Relaxed crystal structures

Bi2TeSe6 (R-3m), relaxed in r2SCAN+rVV10:
{"group": "R-3m", "cell": {"a": 3.974, "c": 54.494}, "sites": [["Bi", "6c", 0, 0, 0.4451], ["Te", "3a", 0, 0, 0], ["Se", "6c", 0, 0, 0.0799], ["Se", "6c", 0, 0, 0.1898], ["Se", "6c", 0, 0, 0.3638]]}

Bi2TeSe6 (P21), relaxed in r2SCAN+rVV10:
{"group": "P2_1", "cell": {"a": 21.142, "b": 4.145, "c": 18.546, "beta": 85.01}, "sites": [["Se", "2a", 0.0853, 0.094, 0.5005], ["Se", "2a", 0.2494, 0.5947, 0.5052], ["Se", "2a", 0.4141, 0.0942, 0.5042], ["Bi", "2a", 0.1865, 0.0927, 0.6102], ["Bi", "2a", 0.3529, 0.5949, 0.611], ["Bi", "2a", 0.5231, 0.0953, 0.6014], ["Bi", "2a", 0.6886, 0.5945, 0.6026], ["Bi", "2a", 0.8531, 0.0921, 0.6049], ["Bi", "2a", 0.0202, 0.5923, 0.6032], ["Se", "2a", 0.2915, 0.0954, 0.6972], ["Se", "2a", 0.4642, 0.5933, 0.6878], ["Se", "2a", 0.6276, 0.0973, 0.6873], ["Se", "2a", 0.7921, 0.5909, 0.6907], ["Se", "2a", 0.9586, 0.0963, 0.6879], ["Se", "2a", 0.1214, 0.5914, 0.6928], ["Te", "2a", -0.0095, 0.4977, 0.106], ["Se", "2a", 0.0742, 1.1091, 0.1559], ["Se", "2a", 0.1614, 1.1024, 0.0652], ["Te", "2a", 0.2434, 0.5029, 0.116], ["Se", "2a", 0.3301, 1.1115, 0.1585], ["Se", "2a", 0.4138, 1.119, 0.0617], ["Te", "2a", 0.5, 0.5122, 0.106], ["Se", "2a", 0.5894, 1.1222, 0.1416], ["Se", "2a", 0.668, 1.1156, 0.0398], ["Se", "2a", 0.7443, 0.4663, 0.0865], ["Se", "2a", 0.8178, 1.136, 0.1417], ["Se", "2a", 0.9084, 1.1011, 0.0549]]}

Bi2TeSe6 (C2), relaxed in r2SCAN+rVV10:
{"group": "C2", "cell": {"a": 7.249, "b": 4.157, "c": 134.982, "beta": 90.38}, "sites": [["Se", "4c", 0.1172, -0.0297, 0.0063], ["Se", "4c", 0.0018, 0.619, 0.0189], ["Se", "4c", 0.8871, -0.0271, 0.0316], ["Se", "4c", 0.1203, -0.0222, 0.0441], ["Se", "4c", 0.0008, 0.6281, 0.057], ["Te", "4c", 0.8676, 0.0101, 0.0708], ["Se", "4c", 0.1244, 0, 0.0844], ["Se", "4c", 0.0076, 0.6441, 0.0975], ["Te", "4c", 0.8788, 0.0308, 0.1112], ["Se", "4c", 0.1367, 0.0264, 0.1247], ["Se", "4c", 0.0204, 0.6686, 0.1381], ["Te", "4c", 0.9006, 0.0716, 0.1517], ["Se", "4c", 0.1604, 0.0812, 0.1645], ["Se", "4c", 0.034, 0.7076, 0.179], ["Te", "4c", 0.9243, 0.1584, 0.1918], ["Se", "4c", 0.1906, 0.1801, 0.2036], ["Se", "4c", 0.4861, 0.2307, 0.2229], ["Bi", "4c", 0.8227, 0.23, 0.2344], ["Se", "4c", 0.1523, 0.2316, 0.2486], ["Bi", "4c", 0.4883, 0.2316, 0.2629], ["Se", "4c", 0.8209, 0.2319, 0.2743], ["Se", "4c", 0.1543, 0.232, 0.2948], ["Bi", "4c", 0.4884, 0.232, 0.3062], ["Se", "4c", 0.8225, 0.232, 0.3204], ["Bi", "4c", 0.1567, 0.232, 0.3347], ["Se", "4c", 0.4908, 0.232, 0.3461], ["Se", "4c", 0.8252, 0.2318, 0.3666], ["Bi", "4c", 0.1594, 0.2318, 0.378], ["Se", "4c", 0.4935, 0.2318, 0.3922], ["Bi", "4c", 0.8276, 0.2318, 0.4065], ["Se", "4c", 0.1618, 0.2318, 0.4179], ["Se", "4c", 0.4962, 0.2317, 0.4384], ["Bi", "4c", 0.8304, 0.2317, 0.4498], ["Se", "4c", 0.1645, 0.2317, 0.4641], ["Bi", "4c", 0.4986, 0.2317, 0.4783], ["Se", "4c", 0.8328, 0.2317, 0.4897]]}

Bi2TeSe6 (C2/m), relaxed in r2SCAN+rVV10:
{"group": "C2/m", "cell": {"a": 23.033, "b": 4.107, "c": 5.861, "beta": 92.35}, "sites": [["Te", "2a", 0, 0, 0], ["Se", "4i", 0.5834, 0, 0.9575], ["Se", "4i", 0.6011, 0, 0.5595], ["Bi", "4i", 0.19, 0, 0.6788], ["Se", "4i", 0.2207, 0, 0.2389]]}

Bi2TeSe6 (R-3m), relaxed in r2SCAN+rVV10:
{"group": "R-3m", "cell": {"a": 4.126, "c": 52.737}, "sites": [["Te", "3b", 0, 0, 0.5], ["Bi", "6c", 0, 0, 0.3901], ["Se", "6c", 0, 0, 0.7539], ["Se", "6c", 0, 0, 0.1367], ["Se", "6c", 0, 0, 0.0224]]}

Bi2TeSe6 (P-1), relaxed in r2SCAN+rVV10:
{"group": "P-1", "cell": {"a": 4.143, "b": 10.677, "c": 36.595, "alpha": 84.56, "beta": 84.92, "gamma": 97.59}, "sites": [["Te", "2i", 0.6465, -0.0105, 0.0545], ["Se", "2i", 0.2615, 0.1543, 0.0792], ["Se", "2i", 0.2377, 0.3271, 0.0335], ["Se", "2i", 0.5806, 0.4934, 0.0561], ["Se", "2i", 0.2495, 0.6397, 0.0811], ["Se", "2i", 0.2304, 0.8107, 0.0332], ["Te", "2i", 0.1865, -0.0309, 0.1611], ["Se", "2i", 0.8225, 0.1243, 0.1889], ["Se", "2i", 0.7682, 0.2915, 0.1424], ["Te", "2i", 0.1727, 0.4691, 0.1652], ["Se", "2i", 0.8103, 0.6344, 0.187], ["Se", "2i", 0.7821, 0.7954, 0.1369], ["Se", "2i", 0.1507, 0.5811, 0.2681], ["Se", "2i", 0.8081, 0.9137, 0.2667], ["Se", "2i", 0.4747, 0.2513, 0.2663], ["Bi", "2i", 0.5597, 0.4542, 0.3112], ["Bi", "2i", 0.2255, 0.7888, 0.3107], ["Bi", "2i", 0.8881, 0.1228, 0.3092], ["Se", "2i", 0.9758, 0.3244, 0.3645], ["Se", "2i", 0.638, 0.6591, 0.3641], ["Se", "2i", 0.3066, 0.9942, 0.3637], ["Bi", "2i", 0.3856, 0.1956, 0.418], ["Bi", "2i", 0.0518, 0.529, 0.4181], ["Bi", "2i", 0.7192, 0.8637, 0.4176], ["Se", "2i", 0.8022, 0.0688, 0.4613], ["Se", "2i", 0.4671, 0.4028, 0.4613], ["Se", "2i", 0.1351, 0.7369, 0.4609]]}

Bi2TeSe6 (Pnma), relaxed in r2SCAN+rVV10:
{"group": "Pnma", "cell": {"a": 11.655, "b": 4.12, "c": 21.454}, "sites": [["Bi", "4c", 0.0247, 0.25, 0.0924], ["Bi", "4c", 0.3527, 0.25, 0.9897], ["Te", "4c", 0.3422, 0.25, 0.7395], ["Se", "4c", 0.0426, 0.25, 0.8069], ["Se", "4c", 0.0697, 0.25, 0.3193], ["Se", "4c", 0.0593, 0.25, 0.5703], ["Se", "4c", 0.2207, 0.25, 0.3923], ["Se", "4c", 0.2349, 0.25, 0.1608], ["Se", "4c", 0.3672, 0.25, 0.523]]}
